Relaxed crystal structures

AgGaSeS (Cc), relaxed in r2SCAN+rVV10:
{"group": "Cc", "cell": {"a": 8.274, "b": 8.305, "c": 6.679, "beta": 127.6}, "sites": [["Ag", "4a", 0, 0.149, 0], ["Ga", "4a", 0.0127, 0.3779, 0.5034], ["Se", "4a", 0.1468, 0.1336, 0.7438], ["S", "4a", 0.1211, 0.4008, 0.2607]]}

Ag2GaAlO4 (P-3m1), relaxed in r2SCAN+rVV10:
{"group": "P-3m1", "cell": {"a": 2.92, "c": 12.322}, "sites": [["Ag", "2d", "1/3", "2/3", 0.253], ["Ga", "1a", 0, 0, 0], ["Al", "1b", 0, 0, 0.5], ["O", "2d", "1/3", "2/3", 0.0829], ["O", "2d", "1/3", "2/3", 0.4235]]}

AgHg2GaS4 (I-42m), relaxed in r2SCAN+rVV10:
{"group": "I-42m", "cell": {"a": 5.817, "c": 11.04}, "sites": [["Ag", "2a", 0, 0, 0], ["Hg", "4d", 0, 0.5, 0.25], ["Ga", "2b", 0, 0, 0.5], ["S", "8i", 0.231, 0.231, 0.3857]]}

MgGa2GeN4 (I-42m), relaxed in r2SCAN+rVV10:
{"group": "I-42m", "cell": {"a": 4.566, "c": 8.796}, "sites": [["Mg", "2a", 0, 0, 0], ["Ga", "4d", 0, 0.5, 0.25], ["Ge", "2b", 0, 0, 0.5], ["N", "8i", 0.2321, 0.2321, 0.3742]]}

MgGa2GeN4 (Pmn21), relaxed in r2SCAN+rVV10:
{"group": "Pmn2_1", "cell": {"a": 6.463, "b": 5.496, "c": 5.169}, "sites": [["Mg", "2a", 0, 0.8358, 0], ["Ge", "2a", 0, 0.1757, 0.5067], ["Ga", "4b", 0.2511, 0.3324, 0.0059], ["N", "2a", 0, 0.8493, 0.4047], ["N", "2a", 0, 0.1904, 0.8669], ["N", "4b", 0.2325, 0.3348, 0.3822]]}
